Relaxed structures: P63/mmc Tm(0001) on P63mc AlN(0001)A

3 cells of Tm(0001) on 4 of AlN(0001)A, with [01-10] along [11-20]; the film is strained by +0.9% and +0.9% in the plane and −0.8% along its normal. The learned potential PET-MAD placed the film on the substrate, for up to three pairs of terminations. DFT then relaxed up to 6 Å on each side of the interface, with the rest of the substrate held and the rest of the film rigid, and the same atoms of each slab alone.

The interface (Al36N36Tm15), relaxed in r2SCAN+rVV10:
87
Lattice="6.2031 0 0 -3.1016 5.3721 0 0 0 50.4" pbc="T T F"
Al 4.652 2.683 7.642
N 4.652 1.018 8.484
N -0.111 3.517 8.487
N 3.21 3.516 8.486
N 1.548 0.893 8.728
Al 1.549 4.474 8.886
Al 0.085 1.739 9.244
Al 3.015 1.738 9.244
Al -1.552 4.575 9.244
N 1.549 4.475 10.901
N -0.009 1.795 11.107
N 3.11 1.794 11.108
N -1.552 4.465 11.108
Al 4.651 0.88 11.644
Al 0.01 3.589 11.644
Al 3.088 3.586 11.641
Al 1.55 0.893 11.661
N 1.551 0.895 13.538
N 4.652 0.895 13.538
N 0 3.581 13.538
N 3.102 3.581 13.538
Al 0 1.791 14.126
Al 3.102 1.791 14.126
Al -1.551 4.477 14.126
Al 1.551 4.477 14.126
N 0 1.791 16.024
N 3.102 1.791 16.024
N -1.551 4.477 16.024
N 1.551 4.477 16.024
Al 1.551 0.895 16.612
Al 4.652 0.895 16.612
Al 0 3.581 16.612
Al 3.102 3.581 16.612
N 1.551 0.895 18.509
N 4.652 0.895 18.509
N 0 3.581 18.509
N 3.102 3.581 18.509
Al 0 1.791 19.098
Al 3.102 1.791 19.098
Al -1.551 4.477 19.098
Al 1.551 4.477 19.098
N 0 1.791 20.995
N 3.102 1.791 20.995
N -1.551 4.477 20.995
N 1.551 4.477 20.995
Al 1.551 0.895 21.584
Al 4.652 0.895 21.584
Al 0 3.581 21.584
Al 3.102 3.581 21.584
N 1.551 0.895 23.481
N 4.652 0.895 23.481
N 0 3.581 23.481
N 3.102 3.581 23.481
Al -0.002 1.792 24.075
Al 3.104 1.792 24.075
Al -1.551 4.474 24.075
Al 1.551 4.477 24.074
N -0.002 1.792 25.973
N 3.104 1.793 25.973
N -1.55 4.475 25.973
N 1.551 4.477 25.963
Al 1.551 0.896 26.528
Al 4.652 0.884 26.577
Al 0.011 3.587 26.577
Al 3.092 3.589 26.577
N 1.552 0.896 28.435
N 4.651 0.922 28.46
N -0.021 3.568 28.46
N 3.125 3.571 28.459
Al 0.001 1.789 28.996
Al 3.1 1.794 28.998
Al -1.548 4.479 28.998
Tm 1.552 4.478 29.726
Tm 1.552 0.897 31.525
Tm -1.546 2.689 31.534
Tm 5.633 0.843 34.17
Tm 2.546 2.744 34.171
Tm -0.474 4.471 34.184
Tm 1.537 0.899 36.876
Tm 4.638 2.689 36.876
Tm 1.537 4.48 36.876
Tm 5.669 0.891 39.753
Tm 2.567 2.682 39.753
Tm -0.534 4.473 39.753
Tm 1.536 0.885 42.516
Tm 4.637 2.676 42.516
Tm 1.536 4.467 42.516

The strained slab of P63/mmc Tm(0001) alone (Tm15), relaxed in r2SCAN+rVV10:
15
Lattice="6.2031 0 0 -3.1016 5.3721 0 0 0 25.6" pbc="T T F"
Tm 1.529 0.895 7.387
Tm 4.631 2.686 7.389
Tm 1.529 4.477 7.39
Tm 5.674 0.911 10.069
Tm 2.572 2.702 10.069
Tm -0.529 4.493 10.069
Tm 1.541 0.913 12.814
Tm -1.56 2.704 12.814
Tm 1.541 4.495 12.814
Tm 5.673 0.906 15.691
Tm 2.572 2.696 15.691
Tm -0.53 4.487 15.691
Tm 1.54 0.9 18.454
Tm 4.642 2.69 18.454
Tm 1.54 4.481 18.454

The interface (Al36N36Tm15), relaxed in r2SCAN+rVV10:
87
Lattice="6.2031 0 0 -3.1016 5.3721 0 0 0 48" pbc="T T F"
N 1.55 0.866 6.626
N -0.026 3.592 6.626
N 3.122 3.594 6.623
Al -1.552 4.475 7.073
Al 0.213 1.912 7.159
Al 2.885 1.915 7.158
Al 1.548 4.227 7.158
N -0.023 1.776 9.014
N 3.123 1.777 9.012
N -1.551 4.476 9.041
N 1.55 4.501 9.012
Al 1.55 0.866 9.588
Al 4.651 0.894 9.613
Al -0.026 3.595 9.587
Al 3.126 3.595 9.588
N 1.551 0.895 11.484
N 4.652 0.895 11.484
N 0 3.581 11.484
N 3.102 3.581 11.484
Al 0 1.791 12.073
Al 3.102 1.791 12.073
Al -1.551 4.477 12.073
Al 1.551 4.477 12.073
N 0 1.791 13.97
N 3.102 1.791 13.97
N -1.551 4.477 13.97
N 1.551 4.477 13.97
Al 1.551 0.895 14.559
Al 4.652 0.895 14.559
Al 0 3.581 14.559
Al 3.102 3.581 14.559
N 1.551 0.895 16.456
N 4.652 0.895 16.456
N 0 3.581 16.456
N 3.102 3.581 16.456
Al 0 1.791 17.045
Al 3.102 1.791 17.045
Al -1.551 4.477 17.045
Al 1.551 4.477 17.045
N 0 1.791 18.942
N 3.102 1.791 18.942
N -1.551 4.477 18.942
N 1.551 4.477 18.942
Al 1.551 0.895 19.531
Al 4.652 0.895 19.531
Al 0 3.581 19.531
Al 3.102 3.581 19.531
N 1.551 0.895 21.428
N 4.652 0.895 21.428
N 0 3.581 21.428
N 3.102 3.581 21.428
Al 0 1.791 22.017
Al 3.102 1.791 22.017
Al -1.551 4.477 22.017
Al 1.551 4.477 22.017
N 0.016 1.79 23.916
N 3.1 1.785 23.916
N -1.556 4.468 23.925
N 1.545 4.498 23.918
Al 1.557 0.886 24.515
Al 4.663 0.922 24.513
Al 0.007 3.579 24.492
Al 3.08 3.575 24.485
N 1.567 0.853 26.433
N 4.687 0.966 26.424
N 0.016 3.578 26.389
N 3.041 3.568 26.379
Al -1.576 4.397 26.937
Al 1.528 4.556 26.975
Al 0.068 1.813 27.07
Al 3.093 1.79 27.074
N 0.312 1.875 28.951
Tm 1.527 0.229 29.742
Tm 4.609 1.773 29.861
Tm 1.529 3.448 29.871
Tm 2.599 1.786 32.791
Tm -0.547 3.634 32.771
Tm 2.573 5.354 32.777
Tm 1.549 0.025 35.493
Tm 4.65 1.816 35.493
Tm 1.549 3.607 35.493
Tm 5.681 0.018 38.37
Tm 2.579 1.809 38.37
Tm -0.522 3.599 38.37
Tm 1.548 0.012 41.133
Tm 4.649 1.803 41.133
Tm 1.548 3.593 41.133
